Relaxed structures from a DFT study of these cases:
- rutile TiO2 with 2 Ga for Ti and 1 O vacancy in 12 formula units; lowest arrangement found, stress-free
- anatase TiO2 with 2 Ga for Ti and 1 O vacancy in 12 formula units; lowest arrangement found, stress-free
- α-PbO2-type TiO2 with 2 Ga for Ti and 1 O vacancy in 12 formula units; lowest arrangement found, stress-free

They can include metastable forms, forms that only their symmetry keeps from distorting, and reference structures, such as a clean host or a free molecule. Many lattices were held, and may come from another functional. Learned potentials proposed many of the starting structures, and made any amorphous part.

A crystal, started in the rutile structure (2 Ga, 23 O and 10 Ti atoms), loosely relaxed in PBEsol with the lattice free:
35
Lattice="4.6423 4.6431 -0.0115 4.5388 -4.5395 -0.0026 0.0136 0.0087 -8.8809" pbc="T T T"
O 3.18 -1.363 -8.883
Ti 0.172 -0.018 -8.87
Ti 4.505 -0.035 -8.879
O 1.47 1.454 -8.87
Ga 2.481 2.473 -7.553
O 3.689 -3.649 -7.387
O 0.913 -0.864 -7.377
O 5.476 -0.867 -7.402
O 3.682 0.928 -7.399
Ti 6.948 2.279 -7.388
Ti 4.542 -0.012 -5.951
O 3.182 -1.368 -5.931
O 6.012 1.462 -5.932
O 3.092 3.086 -5.914
Ga 4.43 4.422 -5.94
O 3.697 -3.63 -4.476
O 5.478 -0.879 -4.458
O 0.909 -0.847 -4.472
O 3.664 0.933 -4.457
Ti 6.825 2.394 -4.46
Ti 2.501 2.493 -4.231
Ti 4.599 -4.322 -2.98
O 6.023 -3.05 -2.98
O 3.184 -1.366 -2.985
Ti 4.498 -0.042 -2.975
O 6.008 1.466 -2.981
O 7.847 -1.23 -2.91
O 3.718 -3.587 -1.494
O 0.956 -0.824 -1.515
O 5.47 -0.847 -1.492
O 3.694 0.926 -1.495
Ti 6.832 2.285 -1.483
Ti 6.864 -2.209 -1.389
O 3.323 3.308 -0.125
O 6.002 1.462 -0.025

A crystal, started in the rutile structure (Ga2Ti10O23), loosely relaxed in PBEsol with the lattice free:
{"group": "P2", "cell": {"a": 6.407, "b": 6.593, "c": 8.882, "beta": 90.04}, "sites": [["Ga", "1c", 0.5, 0.5493, 0], ["Ga", "1d", 0.5, 0.9968, 0.5], ["O", "1a", 0, 0.3051, 0], ["O", "1a", 0, 0.6963, 0], ["O", "1c", 0.5, 0.8395, 0], ["O", "2e", 0, 0.6951, 0.3334], ["O", "2e", 0.0006, 0.3059, 0.3318], ["O", "2e", 0.1947, 0.0025, 0.5002], ["O", "2e", 0.1995, 0.0047, 0.165], ["O", "2e", 0.1999, 0.0051, 0.8349], ["O", "2e", 0.3048, 0.4877, 0.5013], ["O", "2e", 0.3057, 0.4965, 0.1629], ["O", "2e", 0.3067, 0.4971, 0.8367], ["O", "2e", 0.4988, 0.1875, 0.3287], ["O", "2e", 0.4994, 0.7867, 0.338], ["Ti", "1a", 0, 0.0191, 0], ["Ti", "1b", 0, 0.5193, 0.5], ["Ti", "2e", 0.0002, 0.0232, 0.6645], ["Ti", "2e", 0.0108, 0.5113, 0.8349], ["Ti", "2e", 0.4839, 0.4716, 0.3317], ["Ti", "2e", 0.4998, 0.9651, 0.1921]]}

A crystal, started in the rutile structure (Ga2Ti10O23), loosely relaxed in PBEsol with the lattice free:
{"group": "Pm", "cell": {"a": 6.555, "b": 6.427, "c": 8.871, "beta": 90.23}, "sites": [["Ga", "1b", 0.5029, 0.5, 0.3411], ["Ga", "1b", 0.5193, 0.5, 0.6442], ["O", "1a", 0.1871, 0, 0.501], ["O", "1a", 0.1898, 0, 0.8338], ["O", "1a", 0.1916, 0, 0.1637], ["O", "1a", 0.7989, 0, 0.8328], ["O", "1a", 0.801, 0, 0.501], ["O", "1a", 0.8014, 0, 0.1637], ["O", "1b", 0.3006, 0.5, 0.5029], ["O", "1b", 0.3071, 0.5, 0.1647], ["O", "1b", 0.6591, 0.5, 0.8326], ["O", "1b", 0.7088, 0.5, 0.1703], ["O", "1b", 0.7142, 0.5, 0.4933], ["O", "2c", 0.0006, 0.3079, 0.6756], ["O", "2c", 0.0014, 0.3083, 0.992], ["O", "2c", 0.0071, 0.3042, 0.3295], ["O", "2c", 0.4906, 0.1967, 0.6676], ["O", "2c", 0.4922, 0.2019, 0.9971], ["O", "2c", 0.4951, 0.1935, 0.3325], ["Ti", "1a", 0.0019, 0, 0.6713], ["Ti", "1a", 0.0055, 0, 0.003], ["Ti", "1a", 0.4831, 0, 0.5051], ["Ti", "1a", 0.4893, 0, 0.1748], ["Ti", "1a", 0.5059, 0, 0.8354], ["Ti", "1a", 0.9779, 0, 0.3372], ["Ti", "1b", 0.0107, 0.5, 0.5002], ["Ti", "1b", 0.0219, 0.5, 0.1674], ["Ti", "1b", 0.5236, 0.5, 0.0284], ["Ti", "1b", 0.9377, 0.5, 0.8326]]}

A crystal, started in the rutile structure (Ga2Ti10O23), relaxed in PBEsol with the lattice free:
{"group": "Pmm2", "cell": {"a": 6.419, "b": 8.85, "c": 6.573}, "sites": [["Ga", "2g", 0, 0.1869, 0.4757], ["O", "1a", 0, 0, 0.3348], ["O", "1c", 0.5, 0, 0.1964], ["O", "1c", 0.5, 0, 0.807], ["O", "2f", 0.1961, 0.5, 0.9862], ["O", "2f", 0.305, 0.5, 0.5005], ["O", "2g", 0, 0.3335, 0.6878], ["O", "2g", 0, 0.3425, 0.2831], ["O", "2h", 0.5, 0.3312, 0.8063], ["O", "2h", 0.5, 0.3317, 0.1948], ["O", "4i", 0.1916, 0.1589, 0.9944], ["O", "4i", 0.3018, 0.1654, 0.505], ["Ti", "1a", 0, 0, 0.0581], ["Ti", "1b", 0, 0.5, 0.4669], ["Ti", "1c", 0.5, 0, 0.4905], ["Ti", "1d", 0.5, 0.5, 0.0198], ["Ti", "2g", 0, 0.3332, 0.9675], ["Ti", "2h", 0.5, 0.1657, 0.9935], ["Ti", "2h", 0.5, 0.332, 0.5131]]}

A crystal, started in the rutile structure (Ga2Ti10O23), relaxed in r2SCAN+rVV10 with the lattice free:
{"group": "Pmm2", "cell": {"a": 6.41, "b": 8.879, "c": 6.546}, "sites": [["Ga", "2g", 0, 0.1863, 0.4764], ["O", "1a", 0, 0, 0.335], ["O", "1c", 0.5, 0, 0.1964], ["O", "1c", 0.5, 0, 0.8062], ["O", "2f", 0.1963, 0.5, 0.9863], ["O", "2f", 0.3049, 0.5, 0.4998], ["O", "2g", 0, 0.3337, 0.6875], ["O", "2g", 0, 0.3414, 0.2836], ["O", "2h", 0.5, 0.3313, 0.806], ["O", "2h", 0.5, 0.3317, 0.195], ["O", "4i", 0.1917, 0.1588, 0.9935], ["O", "4i", 0.301, 0.1653, 0.5053], ["Ti", "1a", 0, 0, 0.0575], ["Ti", "1b", 0, 0.5, 0.4672], ["Ti", "1c", 0.5, 0, 0.4953], ["Ti", "1d", 0.5, 0.5, 0.016], ["Ti", "2g", 0, 0.3332, 0.9684], ["Ti", "2h", 0.5, 0.1656, 0.9954], ["Ti", "2h", 0.5, 0.3318, 0.511]]}

A crystal, started in the rutile structure (Ga2Ti10O23), relaxed in LDA with the lattice free:
{"group": "Pmm2", "cell": {"a": 6.367, "b": 8.785, "c": 6.498}, "sites": [["Ga", "2g", 0, 0.1867, 0.4757], ["O", "1a", 0, 0, 0.3345], ["O", "1c", 0.5, 0, 0.1969], ["O", "1c", 0.5, 0, 0.8062], ["O", "2f", 0.1964, 0.5, 0.9861], ["O", "2f", 0.3047, 0.5, 0.5], ["O", "2g", 0, 0.3343, 0.6872], ["O", "2g", 0, 0.3421, 0.2819], ["O", "2h", 0.5, 0.3316, 0.1958], ["O", "2h", 0.5, 0.3318, 0.8061], ["O", "4i", 0.1921, 0.159, 0.9934], ["O", "4i", 0.3009, 0.1654, 0.5053], ["Ti", "1a", 0, 0, 0.0567], ["Ti", "1b", 0, 0.5, 0.4695], ["Ti", "1c", 0.5, 0, 0.4982], ["Ti", "1d", 0.5, 0.5, 0.0123], ["Ti", "2g", 0, 0.3331, 0.9698], ["Ti", "2h", 0.5, 0.1658, 0.9974], ["Ti", "2h", 0.5, 0.332, 0.5096]]}

A crystal, started in the columbite structure (2 Ga, 23 O and 10 Ti atoms), loosely relaxed in PBEsol with the lattice free:
35
Lattice="4.5413 -0.0571 -4.9241 4.4608 5.4494 -0.0109 4.5668 -5.5472 4.884" pbc="T T T"
Ga 6.964 3.313 -3.761
Ti 4.441 0.862 -3.667
O 5.711 2.079 -2.874
O 5.576 -0.707 -2.829
O 7.867 -2.207 -2.052
O 3.463 0.561 -2.055
O 8 0.571 -2.054
O 7.776 3.327 -2.037
Ti 6.672 1.724 -1.267
Ti 11.375 1.656 -1.298
Ti 4.555 -1.064 -1.176
Ti 9.144 -1.113 -1.193
O 10.331 -2.254 -0.43
O 5.801 -2.191 -0.383
O 10.087 0.547 -0.401
O 1.012 0.589 -0.393
O 5.568 0.557 -0.389
O 5.69 3.339 -0.402
O 3.356 1.95 0.346
O 7.756 2.08 0.344
O 7.878 -3.473 0.369
O 3.515 -0.728 0.426
O 8.149 -0.75 0.49
O 12.43 -0.736 0.474
Ti 8.919 0.976 1.072
Ti 2.166 -1.796 1.219
Ti 6.849 -1.904 1.26
Ti 4.491 0.8 1.299
O 5.807 -3.549 2.024
O 5.587 -0.75 2.084
O 5.747 2.015 2.057
O 7.844 -2.235 2.826
O 8.069 0.517 2.788
Ti 6.806 -3.847 3.63
Ga 8.864 -1.03 3.855

A crystal, started in the columbite structure (2 Ga, 23 O and 10 Ti atoms), loosely relaxed in PBEsol with the lattice free:
35
Lattice="4.5361 -0.0303 -4.9249 4.4943 5.4696 -0.0048 4.5435 -5.5147 4.8979" pbc="T T T"
Ti 6.987 3.298 -3.81
Ti 4.483 0.897 -3.633
O 5.708 2.113 -2.864
O 5.553 -0.684 -2.84
O 7.838 -2.148 -2.065
O 3.461 0.583 -2.059
O 7.773 3.369 -2.081
O 8.005 0.602 -2.045
Ti 11.319 1.67 -1.264
Ti 9.047 -1.063 -1.207
Ti 4.567 -1.023 -1.192
Ti 6.746 1.774 -1.216
O 5.776 -2.157 -0.397
O 10.307 -2.203 -0.408
O 1.017 0.597 -0.386
O 5.56 0.578 -0.389
O 10.096 0.592 -0.398
O 5.694 3.388 -0.43
O 7.72 2.144 0.337
O 7.861 -3.45 0.376
O 3.498 -0.683 0.406
O 3.357 2.003 0.361
O 8.11 -0.727 0.47
O 12.436 -0.706 0.508
Ga 8.911 0.982 1.123
Ti 6.868 -1.911 1.25
Ti 2.189 -1.809 1.167
Ti 4.591 0.754 1.308
O 5.777 -3.505 2.03
O 5.57 -0.72 2.086
O 5.741 2.038 2.054
O 7.817 -2.191 2.835
O 8.052 0.549 2.831
Ti 6.717 -3.799 3.585
Ga 8.853 -0.947 3.842

A crystal, started in the columbite structure (2 Ga, 23 O and 10 Ti atoms), loosely relaxed in PBEsol with the lattice free:
35
Lattice="4.5085 -0.0482 -4.8729 4.4769 5.4541 0.0246 4.6238 -5.5538 4.9255" pbc="T T T"
Ti 4.548 0.826 -3.634
Ti 6.679 3.668 -3.573
O 5.549 -0.709 -2.811
O 5.746 2.011 -2.783
O 3.477 0.565 -2.052
O 8.069 0.471 -2.048
O 7.935 -2.203 -1.906
O 7.684 3.294 -1.914
Ti 6.922 1.579 -1.312
Ti 4.538 -1.03 -1.174
Ti 9.184 -1.096 -1.126
Ti 11.323 1.749 -1.101
O 5.786 -2.169 -0.363
O 1.029 0.567 -0.412
O 5.574 0.621 -0.4
O 10.335 -2.262 -0.291
O 10.087 0.547 -0.348
O 7.884 -3.547 0.434
O 3.522 -0.681 0.399
O 8.051 -0.728 0.443
O 3.331 2.049 0.394
O 7.755 2.068 0.383
O 12.585 -0.852 0.475
Ti 4.588 0.918 1.181
Ti 9.018 0.933 1.205
Ti 6.855 -1.894 1.312
Ga 2.432 -1.815 1.428
O 5.739 2.103 2.032
O 5.81 -3.497 2.088
O 10.09 -0.763 2.107
O 5.633 -0.725 2.086
O 7.941 0.649 2.797
O 7.867 -2.231 2.879
Ga 8.864 -0.781 3.612
Ti 6.928 -3.808 3.721

A crystal, started in the columbite structure (2 Ga, 23 O and 10 Ti atoms), loosely relaxed in PBEsol with the lattice free:
35
Lattice="4.5199 -0.0606 -4.8843 4.471 5.4345 0.0225 4.6395 -5.5539 4.9271" pbc="T T T"
Ti 4.48 0.962 -3.654
Ti 6.588 3.819 -3.506
O 5.833 2.1 -2.895
O 5.575 -0.637 -2.807
O 7.864 -2.111 -2.019
O 8.044 0.606 -2.02
O 3.5 0.675 -2.044
O 7.775 3.367 -2.042
Ti 4.566 -0.928 -1.185
Ti 11.316 1.729 -1.181
Ti 6.829 1.766 -1.249
Ti 9.082 -1.105 -1.024
O 5.769 -2.068 -0.406
O 1.011 0.685 -0.36
O 10.392 -2.218 -0.264
O 10.079 0.567 -0.341
O 5.551 0.685 -0.346
O 5.675 3.379 -0.35
O 7.909 -3.45 0.411
O 3.501 -0.564 0.446
O 7.794 2.108 0.392
O 12.585 -0.795 0.505
O 8.053 -0.693 0.464
Ti 2.223 -1.738 1.225
Ti 8.955 0.937 1.231
Ga 6.864 -1.963 1.261
Ti 4.781 0.618 1.414
O 5.723 -3.378 1.995
O 5.758 2.095 2.076
O 5.672 -0.696 2.175
O 10.085 -0.622 2.16
O 7.996 0.621 2.9
O 7.897 -2.197 2.976
Ga 6.727 -3.745 3.522
Ti 9.05 -1.011 3.8

A crystal, started in the columbite structure (2 Ga, 23 O and 10 Ti atoms), loosely relaxed in PBEsol with the lattice free:
35
Lattice="4.5145 0.037 -4.8745 4.5931 5.5456 0.0313 4.5117 -5.4502 4.9132" pbc="T T T"
Ti 4.562 1.03 -3.62
Ti 6.8 3.864 -3.579
O 5.544 -0.582 -2.825
O 5.769 2.216 -2.822
O 7.868 -2.053 -2.06
O 3.484 0.728 -2.016
O 8.056 0.735 -2.026
O 7.85 3.523 -2.025
Ti 4.546 -0.922 -1.204
Ti 9.054 -0.93 -1.238
Ti 6.842 1.881 -1.201
Ti 11.299 1.877 -1.109
Ti 2.457 1.832 -0.928
O 5.723 -2.046 -0.351
O 10.316 -2.034 -0.365
O 1.035 0.717 -0.378
O 5.597 0.715 -0.382
O 5.791 3.505 -0.375
O 10.109 0.756 -0.333
O 8.011 -0.576 0.3
O 3.48 -0.572 0.398
O 7.835 2.235 0.397
O 7.718 -3.347 0.527
O 12.557 -0.494 0.455
O 3.412 2.158 0.515
Ti 2.298 -1.763 1.183
Ga 6.908 -1.711 1.199
Ga 8.856 0.832 1.157
Ti 4.717 0.921 1.312
O 5.599 -0.633 2.061
O 10.103 -0.439 2.103
O 5.808 2.167 2.109
O 7.794 -2.039 2.916
O 8.066 0.775 2.896
Ti 9.015 -0.853 3.73

A crystal, started in the columbite structure (2 Ga, 23 O and 10 Ti atoms), relaxed in PBEsol with the lattice free:
35
Lattice="4.5485 -0.0312 -4.9137 4.4958 5.4771 -0.0139 4.5458 -5.5309 4.8764" pbc="T T T"
Ti 4.564 0.863 -3.67
Ti 6.765 3.689 -3.7
O 5.777 2.058 -2.868
O 5.609 -0.708 -2.844
O 7.861 -2.152 -2.077
O 8.1 0.567 -2.096
O 3.495 0.657 -2.052
O 7.826 3.37 -2.073
Ti 6.825 1.714 -1.274
Ti 11.265 1.695 -1.345
Ti 4.599 -1.015 -1.207
Ti 8.891 -0.975 -1.046
O 10.07 0.554 -0.459
O 5.795 -2.167 -0.42
O 10.261 -2.11 -0.447
O 1.051 0.626 -0.402
O 5.591 0.626 -0.409
O 5.761 3.36 -0.417
O 7.931 -3.552 0.294
O 3.219 2.197 0.333
O 7.938 -0.687 0.412
O 12.575 -0.735 0.354
O 7.843 2.057 0.362
O 3.6 -0.681 0.463
Ga 6.969 -2.173 1.118
Ga 4.413 1.03 1.107
Ti 2.294 -1.821 1.204
Ti 9.036 0.934 1.245
O 5.729 -3.356 2.032
O 10.077 -0.684 2.014
O 5.763 2.026 2.011
O 7.796 -2.1 2.813
O 7.981 0.58 2.787
Ti 9.061 -1.035 3.644
Ti 6.811 -3.744 3.668

A crystal, started in the columbite structure (2 Ga, 23 O and 10 Ti atoms), loosely relaxed in r2SCAN+rVV10 with the lattice free:
35
Lattice="4.5426 -0.0299 -4.9165 4.492 5.4763 -0.0136 4.5383 -5.5269 4.8791" pbc="T T T"
Ti 4.556 0.869 -3.675
Ti 6.764 3.688 -3.701
O 5.766 2.064 -2.867
O 5.605 -0.7 -2.844
O 7.854 -2.157 -2.082
O 8.089 0.564 -2.099
O 3.488 0.653 -2.055
O 7.823 3.367 -2.075
Ti 6.814 1.714 -1.271
Ti 11.251 1.697 -1.344
Ti 4.592 -1.009 -1.202
Ti 8.879 -0.977 -1.05
O 10.062 0.552 -0.455
O 5.786 -2.166 -0.417
O 10.247 -2.111 -0.448
O 1.054 0.624 -0.401
O 5.586 0.624 -0.401
O 5.751 3.358 -0.417
O 7.918 -3.537 0.298
O 3.224 2.194 0.333
O 7.927 -0.685 0.409
O 12.556 -0.725 0.352
O 7.836 2.062 0.36
O 3.595 -0.676 0.467
Ga 6.954 -2.16 1.119
Ga 4.407 1.028 1.114
Ti 2.286 -1.817 1.206
Ti 9.028 0.939 1.242
O 5.721 -3.348 2.028
O 10.068 -0.677 2.016
O 5.75 2.027 2.014
O 7.787 -2.101 2.807
O 7.967 0.578 2.787
Ti 9.048 -1.031 3.641
Ti 6.802 -3.736 3.67

A crystal, started in the columbite structure (2 Ga, 23 O and 10 Ti atoms), loosely relaxed in LDA with the lattice free:
35
Lattice="4.51 -0.0276 -4.8751 4.4642 5.4251 -0.0115 4.5066 -5.4704 4.8411" pbc="T T T"
Ti 6.714 3.65 -3.666
Ti 4.526 0.854 -3.638
O 5.562 -0.694 -2.821
O 5.732 2.046 -2.846
O 7.794 -2.13 -2.059
O 8.042 0.564 -2.08
O 7.765 3.338 -2.055
O 3.469 0.649 -2.032
Ti 6.772 1.705 -1.26
Ti 11.177 1.693 -1.326
Ti 4.557 -0.992 -1.198
Ti 8.818 -0.958 -1.037
O 5.747 -2.141 -0.414
O 10.179 -2.089 -0.444
O 1.043 0.617 -0.399
O 5.546 0.622 -0.401
O 9.989 0.553 -0.448
O 5.719 3.323 -0.417
O 7.864 -3.504 0.294
O 3.202 2.178 0.332
O 7.87 -0.668 0.415
O 12.473 -0.715 0.357
O 7.782 2.045 0.362
O 3.567 -0.668 0.461
Ga 6.905 -2.138 1.112
Ga 4.382 1.019 1.102
Ti 2.274 -1.809 1.19
Ti 8.97 0.925 1.239
O 5.679 -3.31 2.019
O 9.997 -0.664 2.002
O 5.717 2.011 1.995
O 7.731 -2.071 2.79
O 7.922 0.577 2.774
Ti 6.749 -3.691 3.645
Ti 8.984 -1.012 3.621
